Computed properties of Ag4BaAs2 (R-3m)

This crystal was derived from Li4BaAs2 (R-3m; itself a constructed crystal) by replacing Li by Ag.

How was it computed?
r2SCAN: meta-GGA DFT (VASP), gave the structure
PBEsol: plane-wave DFT (Quantum ESPRESSO), relaxed for itself
RPA@r2SCAN: random-phase approximation (VASP), at the r2SCAN geometry

Computing times, on virtual CPUs of a shared Intel Xeon server
Method | k-points | One run
r2SCAN (VASP) | 9×9×9 | not given
r2SCAN (GPAW) | 9×9×9 | 8.8 min on 8 CPUs
PBEsol (Quantum ESPRESSO) | 9×9×9 | not given
r2SCAN+rVV10 (VASP) | 9×9×9 | not given
HSE06 (VASP) | 5×5×5 | not given
RPA@r2SCAN (VASP) | n/a | not given
One run is the wall time to compute the 7-atom cell from scratch, at fixed geometry with those k-points, plus any analysis of its bands, orbitals and charges, which differs between methods. The RPA's time for a cell covers about twenty starts of its program, on the primitive cell and several k-meshes, which count as one run.

The RPA's numerical error is about 5 meV per atom in a crystal with a clear gap and 15 in one without, or at times three times that, so it doesn't resolve smaller differences. The density of states is a broadened average over interpolated bands, and can be 20% or more from the value at the Fermi level itself.

Where are the atoms?
The crystal is trigonal (R-3m). Its primitive cell in JSON:
{"lattice_angstrom": [[-2.3051, 3.9926, 0.0], [2.3051, 3.9926, 0.0], [-2.3051, -1.3309, -8.4314]], "species": ["Ag", "Ag", "Ag", "Ag", "As", "As", "Ba"], "fractional": [[0.1459, 0.7082, 0.5623], [0.8541, 0.2918, 0.4377], [0.4345, 0.1309, 0.6964], [0.5655, 0.8691, 0.3036], [0.2516, 0.4967, 0.2451], [0.7484, 0.5033, 0.7549], [0.0, 0.0, 0.0]]}

What does the calculation predict?
Method | Formation energy (eV/atom) | Volume per atom (Å³) | Density of states at E_F (states/eV per atom)
r2SCAN | −0.405 | 22.17 | 0.09
PBEsol | −0.334 | 21.26 | 0.13
RPA@r2SCAN | −0.378 | n/a | n/a

It has no band gap in r2SCAN, and the states at the Fermi level are mainly As p and Ag d.

What is known of its stability?
At 0 K, the machine-learned potential SevenNet-l3i5 finds it unstable, with imaginary vibration in a supercell of 56 atoms (down to 41i cm⁻¹).